Relaxed structures from a DFT study of these cases:
- the reaction Hf(Me2amd)* + H(Me2amd)(g) → Hf(Me2amd)2* + H* (on O) (Me2amd = N,N'-dimethylacetamidinate) at a top Hf atom (originally bonded to 5 O) on bare amorphous HfO2
- a top Hf atom (originally bonded to 5 O) carrying 1 Me2amd (the surface has 1 H on its O atoms; Me2amd = N,N'-dimethylacetamidinate) on bare amorphous HfO2
- a top Hf atom (originally bonded to 5 O) carrying 2 Me2amd (the surface has 2 H on its O atoms; Me2amd = N,N'-dimethylacetamidinate) on bare amorphous HfO2

They can include metastable forms and reference structures, such as a clean host or a free molecule. Learned potentials proposed many of the starting structures, and made any amorphous part.

A slab (C8H26Hf28N4O59), relaxed in r2SCAN+rVV10 with the first 49 atoms held:
125
Lattice="11.0452 0 0 -0.3012 10.8186 0 0 0 30" pbc="T T F"
H 3.936 6.808 6
O 4.147 7.473 6.655
H 0.503 1.544 7.021
H 2.618 3.776 7.005
O 1.034 0.885 7.479
O 1.971 3.436 7.627
H 6.892 8.544 7.691
O 1.544 9.102 7.87
O 9.528 8.735 8.066
Hf 3.057 7.979 8.209
H 4.377 10.627 8.22
O 2.018 6.307 8.3
O 4.565 9.685 8.312
O 6.901 8.257 8.61
Hf -0.088 9.996 8.559
O 10.165 4.413 8.75
Hf 2.333 1.742 8.914
O 4.261 1.958 8.916
Hf 1.026 4.792 8.981
H 6.879 6.044 8.958
O 9.872 0.572 9.287
O 6.962 5.309 9.578
O 7.571 2.533 9.751
Hf 8.725 8.243 9.782
O 1.72 0.124 9.932
Hf 5.617 9.168 10.042
O 1.548 3.061 10.13
Hf 8.717 4.309 10.109
O 3.958 7.954 10.117
Hf 5.618 2.347 10.356
O 9.403 6.454 10.389
O 10.53 9.066 10.431
O 5.564 0.263 10.567
Hf 8.797 1.012 10.78
O 7.66 9.826 10.836
O 0.983 5.385 10.872
O 5.046 4.194 10.951
O 6.887 7.56 10.973
O 9.74 2.813 11.216
Hf 6.206 5.764 11.69
O 1.466 8.172 11.661
Hf 0.733 10.249 11.7
Hf -0.152 6.857 11.828
Hf 0.517 3.438 11.92
O 7.726 4.499 11.956
O 4.279 2.079 12.061
O 6.846 1.814 12.203
Hf 3.387 7.977 12.179
O 5.192 9.052 12.168
O 9.845 0.154 12.322
O 0.912 1.446 12.331
O 4.157 6.116 12.385
O 2.811 10.211 12.546
Hf 5.154 0.301 12.646
O 10.404 5.062 12.681
Hf 7.384 8.728 12.734
Hf 4.038 3.962 12.79
O 9.385 8.08 12.78
O 2.115 3.867 13.054
O 6.731 6.912 13.407
Hf 7.46 3.138 13.615
O 6.646 10.445 13.59
O 5.822 4.436 13.733
O 0.43 9.886 13.675
Hf 10.707 1.038 13.981
O 0.431 6.984 13.982
O 2.998 8.163 14.226
O -0.056 3.098 14.275
O 8.739 1.669 14.388
O 4.436 0.317 14.551
O 8.491 4.689 14.606
Hf 10.524 5.176 14.721
Hf 10.202 8.573 14.729
Hf 2.266 10.132 14.696
O 3.813 3.363 14.873
O 7.974 8.686 14.872
O 1.551 1.081 14.981
Hf 7.623 6.419 15.13
O 6.319 2.379 15.21
Hf 1.866 3.076 15.171
H 5.109 8.097 15.181
Hf 7.705 10.761 15.236
O 1.5 5.093 15.285
O 9.703 10.48 15.437
O 9.543 6.825 15.617
Hf 1.953 7 15.584
O 1.013 8.784 15.854
Hf 5.254 4.057 16.112
C 4.899 8.018 16.247
Hf 5.157 1.013 16.331
H 9.249 3.03 16.493
O 6.561 5.532 16.47
N 4.001 6.876 16.466
H 4.46 8.962 16.57
O 6.442 10.783 16.732
H 5.833 7.904 16.801
O 3.08 10.719 16.763
N 10.512 4.62 16.925
O 1.889 2.769 17.131
H 2.683 0.302 17.296
O 5.081 2.616 17.431
C 9.714 3.486 17.367
N 0.843 6.433 17.491
H 2.108 3.516 17.693
C 4.134 6.305 17.687
N 3.933 5.012 17.768
C 0.055 5.388 17.83
H 10.328 2.719 17.855
H 8.906 3.778 18.048
H 1.634 8.265 18.111
C 1.135 7.399 18.549
H 4.379 8.187 18.717
C 4.581 7.128 18.863
H 3.631 3.357 18.992
H 5.661 6.996 18.989
H 0.229 7.779 19.034
C 3.822 4.42 19.099
C 10.845 5.075 19.285
H 1.793 7 19.33
H -0.076 4.005 19.455
H 9.812 5.318 19.551
H 4.747 4.519 19.677
H 3.007 4.884 19.666
H 4.105 6.794 19.781
H 0.457 5.612 19.96

A slab (C8H26Hf28N4O59), relaxed in r2SCAN+rVV10 with the first 49 atoms held:
125
Lattice="11.0452 0 0 -0.3012 10.8186 0 0 0 30" pbc="T T F"
H 3.936 6.808 6
O 4.147 7.473 6.655
H 0.503 1.544 7.021
H 2.618 3.776 7.005
O 1.034 0.885 7.479
O 1.971 3.436 7.627
H 6.892 8.544 7.691
O 1.544 9.102 7.87
O 9.528 8.735 8.066
Hf 3.057 7.979 8.209
H 4.377 10.627 8.22
O 2.018 6.307 8.3
O 4.565 9.685 8.312
O 6.901 8.257 8.61
Hf -0.088 9.996 8.559
O 10.165 4.413 8.75
Hf 2.333 1.742 8.914
O 4.261 1.958 8.916
Hf 1.026 4.792 8.981
H 6.879 6.044 8.958
O 9.872 0.572 9.287
O 6.962 5.309 9.578
O 7.571 2.533 9.751
Hf 8.725 8.243 9.782
O 1.72 0.124 9.932
Hf 5.617 9.168 10.042
O 1.548 3.061 10.13
Hf 8.717 4.309 10.109
O 3.958 7.954 10.117
Hf 5.618 2.347 10.356
O 9.403 6.454 10.389
O 10.53 9.066 10.431
O 5.564 0.263 10.567
Hf 8.797 1.012 10.78
O 7.66 9.826 10.836
O 0.983 5.385 10.872
O 5.046 4.194 10.951
O 6.887 7.56 10.973
O 9.74 2.813 11.216
Hf 6.206 5.764 11.69
O 1.466 8.172 11.661
Hf 0.733 10.249 11.7
Hf -0.152 6.857 11.828
Hf 0.517 3.438 11.92
O 7.726 4.499 11.956
O 4.279 2.079 12.061
O 6.846 1.814 12.203
Hf 3.387 7.977 12.179
O 5.192 9.052 12.168
O 9.918 0.176 12.274
O 0.965 1.474 12.359
O 4.145 6.123 12.395
O 2.789 10.193 12.558
Hf 5.163 0.316 12.662
O 10.404 5.075 12.696
Hf 7.368 8.716 12.749
Hf 4.098 3.962 12.79
O 9.368 8.107 12.769
O 2.152 3.855 13.092
O 6.717 6.89 13.42
O 6.657 10.457 13.516
Hf 7.442 3.127 13.6
O 5.86 4.427 13.602
O 0.402 9.917 13.707
Hf 10.724 1.053 13.985
O 0.335 7.038 14.026
O 8.835 1.744 14.299
O -0.03 3.143 14.26
O 2.948 8.153 14.264
O 4.373 0.291 14.546
O 8.436 4.665 14.673
Hf 10.454 5.204 14.727
Hf 10.059 8.607 14.735
Hf 2.227 10.163 14.712
O 3.928 3.387 14.941
O 7.893 8.727 14.861
O 6.467 1.915 14.992
O 1.548 1.162 15.094
Hf 1.905 3.167 15.065
Hf 7.886 0.113 15.188
O 1.457 5.166 15.245
Hf 7.463 6.328 15.172
H 5.053 7.743 15.175
O 9.6 10.533 15.412
O 9.404 6.821 15.632
Hf 1.841 7.085 15.594
O 0.921 8.83 15.907
C 4.85 7.918 16.231
Hf 5.162 1.118 16.27
H 4.49 8.938 16.329
H 9.368 2.882 16.42
O 6.242 5.424 16.409
Hf 4.584 4.339 16.649
N 3.865 6.908 16.695
O 3.108 10.681 16.739
O 6.329 10.755 16.73
H 5.776 7.857 16.81
N 10.52 4.535 16.914
O 2.488 3.482 17.051
C 9.68 3.413 17.319
H 2.75 0.004 17.424
O 5.166 2.717 17.472
H 1.93 4.104 17.529
N 0.724 6.417 17.531
H 8.768 3.729 17.839
C -0.065 5.37 17.841
H 10.212 2.698 17.959
C 3.978 6.703 18.044
H 1.44 8.271 18.166
N 3.87 5.464 18.437
H 4.072 8.794 18.537
C 0.922 7.408 18.586
H -0.023 7.784 18.992
C 4.311 7.828 18.977
H 5.381 7.814 19.203
C 10.565 5.128 19.274
H 9.521 5.424 19.41
H 1.523 7.032 19.423
H 10.62 4.066 19.51
C 3.86 5.088 19.836
H 3.734 4.008 19.898
H 3.779 7.709 19.921
H 0.122 5.674 19.992
H 4.797 5.352 20.338
H 3.037 5.565 20.38

A slab (C8H26Hf28N4O59), relaxed in r2SCAN+rVV10 with the first 49 atoms held:
125
Lattice="11.0452 0 0 -0.3012 10.8186 0 0 0 30" pbc="T T F"
H 3.936 6.808 6
O 4.147 7.473 6.655
H 0.503 1.544 7.021
H 2.618 3.776 7.005
O 1.034 0.885 7.479
O 1.971 3.436 7.627
H 6.892 8.544 7.691
O 1.544 9.102 7.87
O 9.528 8.735 8.066
Hf 3.057 7.979 8.209
H 4.377 10.627 8.22
O 2.018 6.307 8.3
O 4.565 9.685 8.312
O 6.901 8.257 8.61
Hf -0.088 9.996 8.559
O 10.165 4.413 8.75
Hf 2.333 1.742 8.914
O 4.261 1.958 8.916
Hf 1.026 4.792 8.981
H 6.879 6.044 8.958
O 9.872 0.572 9.287
O 6.962 5.309 9.578
O 7.571 2.533 9.751
Hf 8.725 8.243 9.782
O 1.72 0.124 9.932
Hf 5.617 9.168 10.042
O 1.548 3.061 10.13
Hf 8.717 4.309 10.109
O 3.958 7.954 10.117
Hf 5.618 2.347 10.356
O 9.403 6.454 10.389
O 10.53 9.066 10.431
O 5.564 0.263 10.567
Hf 8.797 1.012 10.78
O 7.66 9.826 10.836
O 0.983 5.385 10.872
O 5.046 4.194 10.951
O 6.887 7.56 10.973
O 9.74 2.813 11.216
Hf 6.206 5.764 11.69
O 1.466 8.172 11.661
Hf 0.733 10.249 11.7
Hf -0.152 6.857 11.828
Hf 0.517 3.438 11.92
O 7.726 4.499 11.956
O 4.279 2.079 12.061
O 6.846 1.814 12.203
Hf 3.387 7.977 12.179
O 5.192 9.052 12.168
O 9.952 0.164 12.264
O 4.194 6.14 12.283
O 1.017 1.472 12.431
O 2.821 10.19 12.546
Hf 5.159 0.288 12.643
O 10.41 5.072 12.691
Hf 4.071 3.97 12.768
Hf 7.392 8.706 12.752
O 9.422 8.067 12.852
O 2.115 3.96 13.041
O 6.703 6.899 13.41
Hf 7.503 3.136 13.628
O 6.688 10.438 13.569
O 5.823 4.427 13.655
O 0.476 9.879 13.704
Hf 10.689 0.976 14.01
O 10.929 3.063 14.141
O 0.533 6.863 14.07
H 4.3 6.257 14.24
O 3.076 8.133 14.254
O 8.721 1.594 14.41
O 4.484 0.244 14.543
O 8.468 4.709 14.62
O 3.83 2.959 14.744
Hf 2.311 10.046 14.738
Hf 1.866 3.021 14.827
Hf 10.512 5.154 14.771
O 3.805 5.634 14.795
Hf 10.358 8.502 14.816
O 7.876 8.629 14.927
Hf 7.613 6.47 15.139
O 1.45 1.082 15.158
O 6.355 2.602 15.244
Hf 7.681 10.687 15.273
O 9.695 10.388 15.447
O 1.399 4.813 15.5
O 9.541 6.82 15.629
Hf 2.168 6.76 15.716
Hf 5.077 4.275 15.892
O 1.132 8.689 15.86
H 4.9 8.964 16.033
Hf 5.096 1.258 16.211
O 6.392 5.682 16.414
H 9.051 3.001 16.542
O 3.391 0.006 16.7
O 6.704 0.221 16.699
N 10.321 4.591 16.96
N 3.882 7.443 17
C 4.875 8.493 17.015
H 5.87 8.087 17.217
O 4.749 2.874 17.267
H 2.727 0.113 17.385
C 9.413 3.549 17.412
N 3.339 5.332 17.399
N 0.633 6.432 17.481
C 10.851 5.433 17.845
C 3.99 6.431 17.83
H 4.664 9.269 17.751
H 2.148 3.708 17.949
H 8.529 3.942 17.929
H 1.376 8.296 18.044
H 9.897 2.823 18.08
C 2.799 4.446 18.425
C 0.903 7.435 18.511
H 3.578 3.894 18.952
H -0.009 7.795 18.999
H 2.189 5 19.145
C 4.744 6.459 19.123
H 5.439 5.617 19.165
C 10.437 5.275 19.29
H 1.581 7.07 19.297
H 5.291 7.388 19.258
H 9.423 5.662 19.433
H 10.41 4.22 19.561
H 0.049 5.789 19.982
H 4.042 6.344 19.953

A slab (C8H26Hf28N4O59), relaxed in r2SCAN+rVV10 with the first 49 atoms held:
125
Lattice="11.0452 0 0 -0.3012 10.8186 0 0 0 30" pbc="T T F"
H 3.936 6.808 6
O 4.147 7.473 6.655
H 0.503 1.544 7.021
H 2.618 3.776 7.005
O 1.034 0.885 7.479
O 1.971 3.436 7.627
H 6.892 8.544 7.691
O 1.544 9.102 7.87
O 9.528 8.735 8.066
Hf 3.057 7.979 8.209
H 4.377 10.627 8.22
O 2.018 6.307 8.3
O 4.565 9.685 8.312
O 6.901 8.257 8.61
Hf -0.088 9.996 8.559
O 10.165 4.413 8.75
Hf 2.333 1.742 8.914
O 4.261 1.958 8.916
Hf 1.026 4.792 8.981
H 6.879 6.044 8.958
O 9.872 0.572 9.287
O 6.962 5.309 9.578
O 7.571 2.533 9.751
Hf 8.725 8.243 9.782
O 1.72 0.124 9.932
Hf 5.617 9.168 10.042
O 1.548 3.061 10.13
Hf 8.717 4.309 10.109
O 3.958 7.954 10.117
Hf 5.618 2.347 10.356
O 9.403 6.454 10.389
O 10.53 9.066 10.431
O 5.564 0.263 10.567
Hf 8.797 1.012 10.78
O 7.66 9.826 10.836
O 0.983 5.385 10.872
O 5.046 4.194 10.951
O 6.887 7.56 10.973
O 9.74 2.813 11.216
Hf 6.206 5.764 11.69
O 1.466 8.172 11.661
Hf 0.733 10.249 11.7
Hf -0.152 6.857 11.828
Hf 0.517 3.438 11.92
O 7.726 4.499 11.956
O 4.279 2.079 12.061
O 6.846 1.814 12.203
Hf 3.387 7.977 12.179
O 5.192 9.052 12.168
O 0.804 1.407 12.319
O 4.094 6.121 12.293
O 9.694 0.172 12.421
Hf 5.136 0.311 12.647
O 2.78 10.206 12.553
Hf 4.036 4.055 12.72
O 10.434 5.043 12.7
Hf 7.373 8.757 12.737
O 9.374 8.062 12.787
O 2.142 3.562 13.075
O 6.687 6.945 13.403
O 5.841 4.495 13.505
Hf 7.358 3.148 13.635
O 6.592 10.451 13.619
O 0.382 9.885 13.679
Hf 10.653 1.052 14.038
O 0.41 6.944 14.013
O 2.99 8.119 14.249
O -0.063 3.09 14.347
O 8.629 1.693 14.526
O 4.381 0.307 14.558
O 8.416 4.675 14.63
O 3.693 4.377 14.75
Hf 10.158 8.552 14.736
Hf 2.211 10.113 14.697
Hf 10.453 5.131 14.76
O 7.928 8.669 14.884
O 1.529 1.114 15.006
O 5.968 2.551 15.148
Hf 2.02 3.156 15.068
Hf 7.543 6.418 15.122
Hf 7.636 10.746 15.28
O 1.361 5.035 15.419
O 9.662 10.46 15.469
O 9.473 6.805 15.621
Hf 1.927 6.968 15.613
H 4.87 8.41 15.596
O 0.976 8.746 15.856
Hf 4.993 4.149 16.215
Hf 4.91 1.119 16.324
O 3.441 2.551 16.427
O 6.383 5.564 16.415
H 9.143 3.022 16.6
C 4.807 8.107 16.642
O 6.632 0.149 16.702
N 3.869 6.984 16.749
O 3.029 10.529 16.744
N 10.42 4.608 17.005
H 5.8 7.811 16.989
H 4.497 8.973 17.22
H 2.296 10.751 17.326
C 9.523 3.561 17.47
N 0.729 6.458 17.533
O 5.575 2.684 17.733
H 6.52 2.611 17.908
N 3.709 5.007 17.859
C -0.082 5.441 17.889
C 3.949 6.302 17.909
H 8.656 3.959 18.016
H 10.019 2.827 18.119
H 1.544 8.287 18.119
C 1.001 7.455 18.567
H 3.086 3.269 18.784
H 0.086 7.875 19
C 3.401 4.269 19.075
H 5.48 6.929 19.231
C 4.389 6.988 19.171
H 4.109 8.039 19.18
C 10.591 5.256 19.343
H 1.616 7.068 19.389
H 9.587 5.654 19.522
H 10.561 4.198 19.598
H 2.584 4.746 19.625
H 4.265 4.163 19.738
H 0.226 5.754 20.025
H 3.984 6.493 20.051

A slab (C8H26Hf28N4O59), relaxed in r2SCAN+rVV10 with the first 49 atoms held:
125
Lattice="11.0452 0 0 -0.3012 10.8186 0 0 0 30" pbc="T T F"
H 3.936 6.808 6
O 4.147 7.473 6.655
H 0.503 1.544 7.021
H 2.618 3.776 7.005
O 1.034 0.885 7.479
O 1.971 3.436 7.627
H 6.892 8.544 7.691
O 1.544 9.102 7.87
O 9.528 8.735 8.066
Hf 3.057 7.979 8.209
H 4.377 10.627 8.22
O 2.018 6.307 8.3
O 4.565 9.685 8.312
O 6.901 8.257 8.61
Hf -0.088 9.996 8.559
O 10.165 4.413 8.75
Hf 2.333 1.742 8.914
O 4.261 1.958 8.916
Hf 1.026 4.792 8.981
H 6.879 6.044 8.958
O 9.872 0.572 9.287
O 6.962 5.309 9.578
O 7.571 2.533 9.751
Hf 8.725 8.243 9.782
O 1.72 0.124 9.932
Hf 5.617 9.168 10.042
O 1.548 3.061 10.13
Hf 8.717 4.309 10.109
O 3.958 7.954 10.117
Hf 5.618 2.347 10.356
O 9.403 6.454 10.389
O 10.53 9.066 10.431
O 5.564 0.263 10.567
Hf 8.797 1.012 10.78
O 7.66 9.826 10.836
O 0.983 5.385 10.872
O 5.046 4.194 10.951
O 6.887 7.56 10.973
O 9.74 2.813 11.216
Hf 6.206 5.764 11.69
O 1.466 8.172 11.661
Hf 0.733 10.249 11.7
Hf -0.152 6.857 11.828
Hf 0.517 3.438 11.92
O 7.726 4.499 11.956
O 4.279 2.079 12.061
O 6.846 1.814 12.203
Hf 3.387 7.977 12.179
O 5.192 9.052 12.168
O 9.958 0.197 12.264
O 1.037 1.469 12.358
O 4.172 6.139 12.381
Hf 5.164 0.3 12.64
O 10.339 5.053 12.616
O 2.836 10.194 12.564
Hf 7.377 8.708 12.747
Hf 4.002 3.939 12.755
O 9.37 8.151 12.788
O 2.048 4.163 13.182
O 6.76 6.873 13.419
Hf 7.483 3.116 13.62
O 6.678 10.448 13.57
O 5.765 4.389 13.69
O 0.469 9.914 13.718
O 0.32 6.961 13.921
Hf 10.748 1.049 13.984
O -0.06 3.102 14.052
O 3.099 8.256 14.285
O 8.768 1.669 14.375
O 4.464 0.298 14.539
O 3.814 2.953 14.6
O 8.433 4.715 14.685
Hf 10.457 5.229 14.655
Hf 10.227 8.518 14.747
Hf 2.283 10.229 14.733
H 2.771 7.506 14.795
O 7.933 8.657 14.917
Hf 1.85 3.289 15.04
O 1.538 1.238 15.124
O 6.349 2.347 15.193
Hf 7.552 6.469 15.198
Hf 7.68 10.781 15.241
O 9.674 10.466 15.4
O 9.527 6.805 15.73
Hf 5.145 3.99 15.831
O 3.229 4.858 15.928
O 0.659 4.567 16.021
O 0.981 8.988 15.993
Hf 5.029 0.955 16.345
O 6.216 5.644 16.333
H 2.773 5.48 16.502
O 6.71 0.026 16.744
O 3.08 10.545 16.746
O 4.768 2.68 17.266
H 10.022 1.865 17.51
H 5.125 7.513 17.592
H 1.168 2.544 17.713
H 9.297 8.28 17.744
Hf 1.608 9.453 17.786
H 8.448 9.807 17.998
H 5.162 9.212 18.056
H 0.233 5.74 18.199
H 2.766 2.014 18.275
C 4.786 8.233 18.346
C 9.231 9.155 18.397
C 11.013 0.266 18.513
N 1.273 0.583 18.537
H 8.945 0.904 18.543
C 9.947 1.316 18.454
C 1.698 1.961 18.482
N 3.344 8.283 18.454
N 10.526 9.778 18.496
H 4.218 5.76 18.695
H 2.588 5.055 18.766
C 2.626 7.205 18.78
N 1.327 7.462 18.767
C 0.35 6.431 19.044
C 3.221 5.872 19.116
H 10.431 6.897 19.234
H 10.1 2.047 19.25
H 5.253 7.965 19.3
H 1.522 2.474 19.436
H 8.889 8.799 19.376
H 0.617 5.852 19.934
H 3.305 5.775 20.203
